Relaxed structures: P4mm PbTiO3(100) on Fm-3m Na2S(111)

6 cells of PbTiO3(100) on 5 of Na2S(111), with [001] along [1-21]; the film is strained by −2.0% and −4.0% in the plane and +2.4% along its normal. The learned potential PET-MAD placed the film on the substrate, for up to three pairs of terminations. DFT then relaxed up to 6 Å on each side of the interface, with the rest of the substrate held and the rest of the film rigid, and the same atoms of each slab alone.

The interface (50 Na, 90 O, 30 Pb, 25 S and 30 Ti atoms), relaxed in r2SCAN+rVV10:
225
Lattice="0 7.9313 0 -11.4478 -3.9656 0 0 0 50.4" pbc="T T F"
Na -9.153 -2.644 6.934
Na -11.443 1.322 6.934
Na -6.863 1.322 6.934
Na -2.284 1.322 6.934
Na -4.574 5.288 6.934
S -11.44 -1.32 7.787
S -6.861 -1.32 7.787
S -9.15 2.645 7.787
S -4.571 2.645 7.787
S -2.282 6.611 7.787
Na -11.437 -3.96 8.764
Na -9.147 0.006 8.764
Na -4.568 0.006 8.764
Na -6.858 3.972 8.764
Na -2.278 3.972 8.764
Na -6.875 -1.325 10.616
Na -9.164 2.64 10.616
Na -4.585 2.64 10.616
Na -0.006 2.64 10.616
Na -2.296 6.606 10.616
S -9.158 0 11.548
S -4.579 0 11.548
S 0 0 11.548
S -6.869 3.966 11.548
S -2.29 3.966 11.548
Na -9.158 -2.644 12.483
Na -6.869 1.322 12.483
Na -2.29 1.322 12.483
Na -4.579 5.287 12.483
Na 0 5.287 12.483
Na -9.158 0 14.352
Na -4.579 0 14.352
Na 0 0 14.352
Na -6.869 3.966 14.352
Na -2.29 3.966 14.352
S -9.158 -2.644 15.287
S -6.869 1.322 15.287
S -2.29 1.322 15.287
S -4.579 5.287 15.287
S 0 5.287 15.287
Na -6.869 -1.322 16.222
Na -9.158 2.644 16.222
Na -4.579 2.644 16.222
Na 0 2.644 16.222
Na -2.29 6.609 16.222
Na -9.158 -2.644 18.091
Na -6.869 1.322 18.091
Na -2.29 1.322 18.091
Na -4.579 5.287 18.091
Na 0 5.287 18.091
S -0.019 2.6 18.945
S -6.934 -1.323 19.033
S -4.557 2.694 18.964
S -9.135 2.618 19.077
S -2.238 6.604 19.077
Na -4.607 0.04 19.787
Na -6.828 3.991 19.917
Na -2.084 3.893 20.13
Na -11.342 -3.819 20.187
Na -9.436 -0.134 20.177
Na -8.854 2.55 21.735
Na -4.561 2.695 21.651
Na -6.778 -1.332 21.754
Na -2.596 6.603 21.754
S -4.706 0.106 22.451
S -9.777 0.073 23.043
S -6.585 3.982 22.961
S -2.543 4.078 23.002
S -10.562 4.009 23.11
Na -0.57 2.279 23.733
Na -0.482 5.787 23.993
Na -8.404 -2.106 24.082
Na -4.521 5.876 24.075
Na -8.154 1.981 24.265
Na -4.447 1.998 24.276
Ti -10.097 0.087 25.533
O -2.501 1.857 25.544
Ti -10.257 4.052 25.501
Ti -2.531 4.117 25.533
O -2.532 5.915 25.544
O -10.202 -2.052 25.643
O -6.369 -2.034 25.557
O -4.433 -0.141 25.646
O -6.338 1.863 25.629
O -8.309 3.887 25.63
O -4.455 3.894 25.605
O -0.593 3.895 25.557
Ti -6.385 4.097 25.625
O -0.671 -0.175 25.733
O -8.198 -0.135 25.66
O -10.14 1.904 25.651
Ti -6.303 0.055 25.891
Ti -2.563 0.072 25.882
Pb -0.606 2.246 27.478
Pb -8.383 -1.831 27.603
O -10.16 -0.105 27.627
Pb -8.313 2.247 27.596
Pb -4.437 2.287 27.631
O -6.356 3.893 27.601
O -2.532 3.88 27.587
Pb -0.518 6.104 27.588
O -6.319 -0.115 27.694
O -2.573 -0.078 27.692
O -10.174 3.854 27.662
Pb -4.425 6.04 27.758
O -10.153 -2.051 29.622
O -6.339 -2.061 29.635
O -8.25 -0.137 29.641
Ti -10.157 0.1 29.613
O -10.171 1.905 29.624
O -6.333 1.916 29.636
O -2.558 1.92 29.647
O -8.258 3.825 29.633
O -4.444 3.847 29.593
O -0.625 3.827 29.633
Ti -10.192 4.078 29.607
Ti -6.373 4.072 29.644
Ti -2.504 4.066 29.619
O -2.552 5.869 29.618
O -4.444 -0.16 29.661
O -0.641 -0.137 29.653
Ti -6.354 0.12 29.686
Ti -2.531 0.128 29.686
Pb -8.259 -1.758 31.624
O -10.168 -0.107 31.623
O -6.352 -0.107 31.623
O -2.536 -0.107 31.623
Pb -8.259 2.208 31.624
Pb -4.443 2.208 31.624
Pb -0.627 2.208 31.624
O -10.168 3.859 31.623
O -6.352 3.859 31.623
O -2.536 3.859 31.623
Pb -4.443 6.173 31.624
Pb -0.627 6.173 31.624
O -10.167 -2.049 33.617
O -6.351 -2.049 33.617
O -8.26 -0.136 33.617
O -4.444 -0.136 33.617
O -0.628 -0.136 33.617
Ti -10.168 0.106 33.618
Ti -6.352 0.106 33.618
Ti -2.536 0.106 33.618
O -10.167 1.917 33.617
O -6.351 1.917 33.617
O -2.535 1.917 33.617
O -8.26 3.83 33.617
O -4.444 3.83 33.617
O -0.628 3.83 33.617
Ti -10.168 4.072 33.618
Ti -6.352 4.072 33.618
Ti -2.536 4.072 33.618
O -2.535 5.883 33.617
Pb -8.259 -1.758 35.612
O -10.168 -0.107 35.611
O -6.352 -0.107 35.611
O -2.536 -0.107 35.611
Pb -8.259 2.208 35.612
Pb -4.443 2.208 35.612
Pb -0.627 2.208 35.612
O -10.168 3.859 35.611
O -6.352 3.859 35.611
O -2.536 3.859 35.611
Pb -4.443 6.173 35.612
Pb -0.627 6.173 35.612
O -10.167 -2.049 37.606
O -6.351 -2.049 37.606
O -8.26 -0.136 37.606
O -4.444 -0.136 37.606
O -0.628 -0.136 37.606
Ti -10.168 0.106 37.606
Ti -6.352 0.106 37.606
Ti -2.536 0.106 37.606
O -10.167 1.917 37.606
O -6.351 1.917 37.606
O -2.535 1.917 37.606
O -8.26 3.83 37.606
O -4.444 3.83 37.606
O -0.628 3.83 37.606
Ti -10.168 4.072 37.606
Ti -6.352 4.072 37.606
Ti -2.536 4.072 37.606
O -2.535 5.883 37.606
Pb -8.251 -1.73 39.561
O -10.171 -0.122 39.582
O -6.356 -0.122 39.582
O -2.54 -0.122 39.582
Pb -8.251 2.236 39.561
Pb -4.435 2.236 39.561
Pb -0.619 2.236 39.561
O -10.171 3.844 39.582
O -6.356 3.844 39.582
O -2.54 3.844 39.582
Pb -4.435 6.202 39.561
Pb -0.619 6.202 39.561
O -10.175 -2.05 41.609
O -6.359 -2.05 41.609
O -8.262 -0.178 41.604
O -4.446 -0.178 41.604
O -0.63 -0.178 41.604
Ti -10.165 0.128 41.63
Ti -6.349 0.128 41.63
Ti -2.533 0.128 41.63
O -10.175 1.915 41.609
O -6.359 1.915 41.609
O -2.543 1.915 41.609
O -8.262 3.787 41.604
O -4.446 3.787 41.604
O -0.63 3.787 41.604
Ti -10.165 4.094 41.63
Ti -6.349 4.094 41.63
Ti -2.533 4.094 41.63
O -2.543 5.881 41.609
Pb -8.251 -1.567 43.518
O -10.171 -0.143 43.516
O -6.355 -0.143 43.516
O -2.539 -0.143 43.516
Pb -8.251 2.399 43.518
Pb -4.435 2.399 43.518
Pb -0.619 2.399 43.518
O -10.171 3.823 43.516
O -6.355 3.823 43.516
O -2.539 3.823 43.516
Pb -4.435 6.364 43.518
Pb -0.619 6.364 43.518

The strained slab of P4mm PbTiO3(100) alone (90 O, 30 Pb and 30 Ti atoms), relaxed in r2SCAN+rVV10:
150
Lattice="0 7.9313 0 -11.4478 -3.9656 0 0 0 32" pbc="T T F"
O -4.434 -0.11 7.046
O -4.434 3.838 7.039
O -6.346 -2.068 7.149
O -8.25 -0.109 7.065
O -0.615 -0.109 7.078
O -8.246 3.839 7.051
O -0.62 3.841 7.064
O -2.519 5.862 7.149
O -10.154 -2.072 7.169
O -10.161 1.889 7.176
O -6.339 1.88 7.196
O -2.526 1.883 7.19
Ti -10.152 0.08 7.259
Ti -6.333 0.065 7.261
Ti -2.537 0.068 7.261
Ti -10.151 4.054 7.258
Ti -6.336 4.071 7.251
Ti -2.534 4.067 7.252
Pb -8.238 2.111 8.92
Pb -4.436 2.118 8.925
Pb -0.629 2.11 8.915
Pb -8.253 -1.848 9.002
Pb -0.608 6.079 8.958
O -10.155 -0.083 9.097
O -6.332 -0.103 9.102
O -2.54 -0.098 9.1
O -10.147 3.889 9.096
O -6.337 3.906 9.091
O -2.536 3.904 9.091
Pb -4.432 6.084 9.064
O -10.153 -2.068 11.108
O -6.337 -2.069 11.103
O -8.247 -0.145 11.1
O -4.434 -0.148 11.102
O -0.618 -0.142 11.101
Ti -10.16 0.106 11.132
Ti -6.343 0.11 11.137
Ti -2.518 0.11 11.134
O -10.157 1.898 11.108
O -6.34 1.901 11.105
O -2.527 1.901 11.106
O -8.248 3.83 11.108
O -4.434 3.832 11.106
O -0.618 3.829 11.107
Ti -10.156 4.069 11.131
Ti -6.343 4.062 11.132
Ti -2.522 4.064 11.131
O -2.533 5.862 11.105
Pb -8.248 -1.768 13.085
O -10.157 -0.116 13.084
O -6.341 -0.116 13.084
O -2.525 -0.116 13.084
Pb -8.248 2.198 13.085
Pb -4.432 2.198 13.085
Pb -0.616 2.198 13.085
O -10.157 3.849 13.084
O -6.341 3.849 13.084
O -2.525 3.849 13.084
Pb -4.432 6.164 13.085
Pb -0.616 6.164 13.085
O -10.156 -2.058 15.078
O -6.34 -2.058 15.078
O -8.249 -0.146 15.078
O -4.433 -0.146 15.078
O -0.617 -0.146 15.078
Ti -10.157 0.096 15.079
Ti -6.341 0.096 15.079
Ti -2.525 0.096 15.079
O -10.156 1.907 15.078
O -6.34 1.907 15.078
O -2.525 1.907 15.078
O -8.249 3.82 15.078
O -4.433 3.82 15.078
O -0.617 3.82 15.078
Ti -10.157 4.062 15.079
Ti -6.341 4.062 15.079
Ti -2.525 4.062 15.079
O -2.525 5.873 15.078
Pb -8.248 -1.768 17.073
O -10.157 -0.116 17.073
O -6.341 -0.116 17.073
O -2.525 -0.116 17.073
Pb -8.248 2.198 17.073
Pb -4.432 2.198 17.073
Pb -0.616 2.198 17.073
O -10.157 3.849 17.073
O -6.341 3.849 17.073
O -2.525 3.849 17.073
Pb -4.432 6.164 17.073
Pb -0.616 6.164 17.073
O -10.156 -2.058 19.067
O -6.34 -2.058 19.067
O -8.249 -0.146 19.067
O -4.433 -0.146 19.067
O -0.617 -0.146 19.067
Ti -10.157 0.096 19.068
Ti -6.341 0.096 19.068
Ti -2.525 0.096 19.068
O -10.156 1.907 19.067
O -6.34 1.907 19.067
O -2.525 1.907 19.067
O -8.249 3.82 19.067
O -4.433 3.82 19.067
O -0.617 3.82 19.067
Ti -10.157 4.062 19.068
Ti -6.341 4.062 19.068
Ti -2.525 4.062 19.068
O -2.525 5.873 19.067
Pb -8.24 -1.74 21.022
O -10.161 -0.132 21.043
O -6.345 -0.132 21.043
O -2.529 -0.132 21.043
Pb -8.24 2.226 21.022
Pb -4.424 2.226 21.022
Pb -0.608 2.226 21.022
O -10.161 3.834 21.043
O -6.345 3.834 21.043
O -2.529 3.834 21.043
Pb -4.424 6.192 21.022
Pb -0.608 6.192 21.022
O -10.164 -2.06 23.07
O -6.348 -2.06 23.07
O -8.251 -0.188 23.066
O -4.435 -0.188 23.066
O -0.619 -0.188 23.066
Ti -10.154 0.118 23.091
Ti -6.338 0.118 23.091
Ti -2.522 0.118 23.091
O -10.164 1.906 23.07
O -6.348 1.906 23.07
O -2.532 1.906 23.07
O -8.251 3.777 23.066
O -4.435 3.777 23.066
O -0.619 3.777 23.066
Ti -10.154 4.084 23.091
Ti -6.338 4.084 23.091
Ti -2.522 4.084 23.091
O -2.532 5.871 23.07
Pb -8.24 -1.577 24.98
O -10.16 -0.153 24.978
O -6.344 -0.153 24.978
O -2.529 -0.153 24.978
Pb -8.24 2.389 24.98
Pb -4.424 2.389 24.98
Pb -0.608 2.389 24.98
O -10.16 3.813 24.978
O -6.344 3.813 24.978
O -2.529 3.813 24.978
Pb -4.424 6.354 24.98
Pb -0.608 6.354 24.98

The interface (50 Na, 90 O, 30 Pb, 25 S and 30 Ti atoms), relaxed in r2SCAN+rVV10:
225
Lattice="0 7.9313 0 -11.4478 -3.9656 0 0 0 50.4" pbc="T T F"
Na -9.153 -2.644 6.727
Na -11.443 1.322 6.727
Na -6.863 1.322 6.727
Na -2.284 1.322 6.727
Na -4.574 5.288 6.727
S -11.44 -1.32 7.58
S -6.861 -1.32 7.58
S -9.15 2.645 7.58
S -4.571 2.645 7.58
S -2.282 6.611 7.58
Na -11.437 -3.96 8.557
Na -9.147 0.006 8.557
Na -4.568 0.006 8.557
Na -6.858 3.972 8.557
Na -2.278 3.972 8.557
Na -6.875 -1.325 10.409
Na -9.164 2.64 10.409
Na -4.585 2.64 10.409
Na -0.006 2.64 10.409
Na -2.296 6.606 10.409
S -9.158 0 11.34
S -4.579 0 11.34
S 0 0 11.34
S -6.869 3.966 11.34
S -2.29 3.966 11.34
Na -9.158 -2.644 12.275
Na -6.869 1.322 12.275
Na -2.29 1.322 12.275
Na -4.579 5.287 12.275
Na 0 5.287 12.275
Na -9.158 0 14.145
Na -4.579 0 14.145
Na 0 0 14.145
Na -6.869 3.966 14.145
Na -2.29 3.966 14.145
S -9.158 -2.644 15.079
S -6.869 1.322 15.079
S -2.29 1.322 15.079
S -4.579 5.287 15.079
S 0 5.287 15.079
Na -6.869 -1.322 16.014
Na -9.158 2.644 16.014
Na -4.579 2.644 16.014
Na 0 2.644 16.014
Na -2.29 6.609 16.014
Na -9.158 -2.644 17.884
Na -6.869 1.322 17.884
Na -2.29 1.322 17.884
Na -4.579 5.287 17.884
Na 0 5.287 17.884
S -11.438 -1.319 18.803
S -6.869 -1.319 18.808
S -9.165 2.647 18.807
S -4.576 2.65 18.802
S -2.296 6.611 18.8
Na -9.139 0.005 19.735
Na -4.59 0.007 19.733
Na -0.016 0.003 19.726
Na -6.872 3.976 19.744
Na -2.28 3.969 19.729
Na -6.866 -1.347 21.645
Na -9.139 2.699 21.588
Na -4.594 2.708 21.579
Na -0.013 2.671 21.583
Na -2.287 6.61 21.591
S -9.107 0.018 22.538
S -4.601 0.021 22.519
S -0.084 0.018 22.52
S -6.882 3.996 22.542
S -2.223 3.989 22.526
Na -6.82 1.425 23.447
Na -2.445 1.405 23.43
Na -9.396 -2.594 23.5
Na -11.249 1.395 23.488
Na -4.433 5.347 23.488
Pb -8.723 -0.29 25.621
O -10.519 -2.731 25.743
Pb -4.78 -0.258 25.729
O -10.494 1.227 25.719
O -6.836 1.185 25.727
O -2.738 1.221 25.718
Pb -1.258 3.64 25.741
Pb -0.828 7.641 25.666
O -6.631 5.192 25.838
O -3.088 5.169 25.778
Pb -4.928 3.53 25.899
Pb -8.504 3.576 25.873
O -4.803 1.5 27.539
Ti -10.535 -2.483 27.635
Ti -10.554 1.433 27.612
O -10.272 3.24 27.638
O -6.979 3.219 27.641
O -2.628 3.238 27.645
O -1.027 5.421 27.618
O -8.615 -2.538 27.708
O -10.786 -0.698 27.676
O -6.427 -0.674 27.719
O -3.202 -0.686 27.679
O -8.643 0.968 27.701
O -0.969 0.951 27.701
Ti -6.763 1.378 27.685
Ti -2.859 1.418 27.663
Ti -6.703 5.468 27.686
Ti -2.951 5.454 27.661
O -4.823 4.883 27.775
O -10.547 -2.739 29.701
Pb -8.678 -0.43 29.735
O -10.545 1.235 29.693
O -6.711 1.242 29.68
O -2.902 1.238 29.672
Pb -8.644 3.553 29.704
Pb -1.002 3.551 29.705
O -6.704 5.184 29.719
O -2.915 5.2 29.696
Pb -0.961 7.497 29.727
Pb -4.804 -0.457 29.757
Pb -4.822 3.518 29.761
O -8.63 -2.764 31.683
Ti -10.538 -2.522 31.683
O -10.538 -0.711 31.683
O -6.722 -0.711 31.683
O -2.906 -0.711 31.683
O -8.63 1.202 31.683
O -4.814 1.202 31.683
O -0.999 1.202 31.683
Ti -10.538 1.444 31.683
Ti -6.722 1.444 31.683
Ti -2.906 1.444 31.683
O -10.538 3.255 31.683
O -6.722 3.255 31.683
O -2.906 3.255 31.683
O -4.814 5.167 31.683
O -0.999 5.167 31.683
Ti -6.722 5.409 31.683
Ti -2.906 5.409 31.683
O -10.539 -2.735 33.677
Pb -8.63 -0.42 33.678
Pb -4.814 -0.42 33.678
O -10.539 1.231 33.677
O -6.723 1.231 33.677
O -2.907 1.231 33.677
Pb -8.63 3.545 33.678
Pb -4.814 3.545 33.678
Pb -0.998 3.545 33.678
O -6.723 5.197 33.677
O -2.907 5.197 33.677
Pb -0.998 7.511 33.678
O -8.63 -2.764 35.671
Ti -10.538 -2.522 35.672
O -10.538 -0.711 35.671
O -6.722 -0.711 35.671
O -2.906 -0.711 35.671
O -8.63 1.202 35.671
O -4.814 1.202 35.671
O -0.999 1.202 35.671
Ti -10.538 1.444 35.672
Ti -6.722 1.444 35.672
Ti -2.906 1.444 35.672
O -10.538 3.255 35.671
O -6.722 3.255 35.671
O -2.906 3.255 35.671
O -4.814 5.167 35.671
O -0.999 5.167 35.671
Ti -6.722 5.409 35.672
Ti -2.906 5.409 35.672
O -10.539 -2.735 37.666
Pb -8.63 -0.42 37.666
Pb -4.814 -0.42 37.666
O -10.539 1.231 37.666
O -6.723 1.231 37.666
O -2.907 1.231 37.666
Pb -8.63 3.545 37.666
Pb -4.814 3.545 37.666
Pb -0.998 3.545 37.666
O -6.723 5.197 37.666
O -2.907 5.197 37.666
Pb -0.998 7.511 37.666
O -8.629 -2.766 39.641
Ti -10.542 -2.514 39.614
O -10.538 -0.723 39.637
O -6.722 -0.723 39.637
O -2.906 -0.723 39.637
O -8.629 1.2 39.641
O -4.813 1.2 39.641
O -0.997 1.2 39.641
Ti -10.542 1.451 39.614
Ti -6.726 1.451 39.614
Ti -2.91 1.451 39.614
O -10.538 3.242 39.637
O -6.722 3.242 39.637
O -2.906 3.242 39.637
O -4.813 5.166 39.641
O -0.997 5.166 39.641
Ti -6.726 5.417 39.614
Ti -2.91 5.417 39.614
O -10.539 -2.705 41.644
O -10.539 1.26 41.644
O -6.723 1.26 41.644
O -2.907 1.26 41.644
O -6.723 5.226 41.644
O -2.907 5.226 41.644
Pb -8.631 -0.477 41.766
Pb -4.816 -0.477 41.766
Pb -8.631 3.489 41.766
Pb -4.816 3.489 41.766
Pb -1 3.489 41.766
Pb -1 7.455 41.766
Ti -10.543 -2.524 43.487
Ti -10.543 1.441 43.487
Ti -6.727 1.441 43.487
Ti -2.911 1.441 43.487
Ti -6.727 5.407 43.487
Ti -2.911 5.407 43.487
O -10.536 -0.725 43.582
O -6.72 -0.725 43.582
O -2.904 -0.725 43.582
O -10.536 3.241 43.582
O -6.72 3.241 43.582
O -2.904 3.241 43.582
O -8.629 -2.732 43.694
O -8.629 1.234 43.694
O -4.813 1.234 43.694
O -0.997 1.234 43.694
O -4.813 5.2 43.694
O -0.997 5.2 43.694

The strained slab of P4mm PbTiO3(100) alone (90 O, 30 Pb and 30 Ti atoms), relaxed in r2SCAN+rVV10:
150
Lattice="0 7.9313 0 -11.4478 -3.9656 0 0 0 32" pbc="T T F"
Pb -8.629 -0.269 7
Pb -0.998 -0.268 7
Pb -4.813 3.698 7
O -10.641 -2.751 7.085
Pb -4.813 -0.258 7.093
O -10.433 1.214 7.086
O -6.825 1.214 7.086
O -2.8 1.216 7.086
Pb -8.629 3.704 7.093
Pb -0.999 3.705 7.093
O -6.617 5.179 7.086
O -3.008 5.178 7.086
Ti -10.563 -2.492 8.948
O -8.629 -2.389 8.891
Ti -10.51 1.474 8.948
Ti -6.748 1.474 8.949
Ti -2.877 1.474 8.95
O -4.813 1.577 8.889
Ti -6.694 5.44 8.949
Ti -2.932 5.44 8.949
O -0.997 5.543 8.891
O -10.917 -0.699 8.955
O -6.339 -0.699 8.956
O -3.286 -0.699 8.956
O -8.629 0.861 9.016
O -0.996 0.862 9.016
O -10.155 3.267 8.957
O -7.103 3.267 8.957
O -2.522 3.267 8.957
O -4.813 4.827 9.015
O -10.545 -2.721 10.993
Pb -4.813 -0.433 11.036
O -10.527 1.245 10.994
O -6.729 1.245 10.993
O -2.895 1.244 10.993
Pb -8.629 3.533 11.035
Pb -0.996 3.533 11.035
O -6.71 5.21 10.993
O -2.914 5.211 10.993
Pb -8.629 -0.437 11.052
Pb -4.812 3.529 11.052
Pb -0.995 7.494 11.052
O -8.628 -2.752 12.989
Ti -10.536 -2.511 12.989
O -10.536 -0.7 12.989
O -6.72 -0.7 12.989
O -2.904 -0.7 12.989
O -8.628 1.213 12.989
O -4.812 1.213 12.989
O -0.996 1.213 12.989
Ti -10.536 1.455 12.989
Ti -6.72 1.455 12.989
Ti -2.904 1.455 12.989
O -10.536 3.266 12.989
O -6.72 3.266 12.989
O -2.904 3.266 12.989
O -4.812 5.179 12.989
O -0.996 5.179 12.989
Ti -6.72 5.42 12.989
Ti -2.904 5.42 12.989
O -10.536 -2.723 14.983
Pb -8.627 -0.409 14.984
Pb -4.811 -0.409 14.984
O -10.536 1.242 14.983
O -6.72 1.242 14.983
O -2.904 1.242 14.983
Pb -8.627 3.557 14.984
Pb -4.811 3.557 14.984
Pb -0.995 3.557 14.984
O -6.72 5.208 14.983
O -2.904 5.208 14.983
Pb -0.995 7.522 14.984
O -8.628 -2.752 16.977
Ti -10.536 -2.511 16.978
O -10.536 -0.7 16.977
O -6.72 -0.7 16.977
O -2.904 -0.7 16.977
O -8.628 1.213 16.977
O -4.812 1.213 16.977
O -0.996 1.213 16.977
Ti -10.536 1.455 16.978
Ti -6.72 1.455 16.978
Ti -2.904 1.455 16.978
O -10.536 3.266 16.977
O -6.72 3.266 16.977
O -2.904 3.266 16.977
O -4.812 5.179 16.977
O -0.996 5.179 16.977
Ti -6.72 5.42 16.978
Ti -2.904 5.42 16.978
O -10.536 -2.723 18.971
Pb -8.627 -0.409 18.972
Pb -4.811 -0.409 18.972
O -10.536 1.242 18.971
O -6.72 1.242 18.971
O -2.904 1.242 18.971
Pb -8.627 3.557 18.972
Pb -4.811 3.557 18.972
Pb -0.995 3.557 18.972
O -6.72 5.208 18.971
O -2.904 5.208 18.971
Pb -0.995 7.522 18.972
O -8.627 -2.754 20.947
Ti -10.54 -2.503 20.92
O -10.535 -0.712 20.943
O -6.719 -0.712 20.943
O -2.903 -0.712 20.943
O -8.627 1.211 20.947
O -4.811 1.211 20.947
O -0.995 1.211 20.947
Ti -10.54 1.462 20.92
Ti -6.723 1.462 20.92
Ti -2.908 1.462 20.92
O -10.535 3.254 20.943
O -6.719 3.254 20.943
O -2.903 3.254 20.943
O -4.811 5.177 20.947
O -0.995 5.177 20.947
Ti -6.723 5.428 20.92
Ti -2.908 5.428 20.92
O -10.537 -2.694 22.95
O -10.537 1.271 22.95
O -6.721 1.271 22.95
O -2.905 1.271 22.95
O -6.721 5.237 22.95
O -2.905 5.237 22.95
Pb -8.629 -0.465 23.072
Pb -4.813 -0.465 23.072
Pb -8.629 3.5 23.072
Pb -4.813 3.5 23.072
Pb -0.997 3.5 23.072
Pb -0.997 7.466 23.072
Ti -10.54 -2.513 24.793
Ti -10.54 1.453 24.793
Ti -6.724 1.453 24.793
Ti -2.908 1.453 24.793
Ti -6.724 5.418 24.793
Ti -2.908 5.418 24.793
O -10.534 -0.714 24.888
O -6.718 -0.714 24.888
O -2.902 -0.714 24.888
O -10.534 3.252 24.888
O -6.718 3.252 24.888
O -2.902 3.252 24.888
O -8.627 -2.72 25
O -8.627 1.246 25
O -4.811 1.245 25
O -0.995 1.245 25
O -4.811 5.211 25
O -0.995 5.211 25
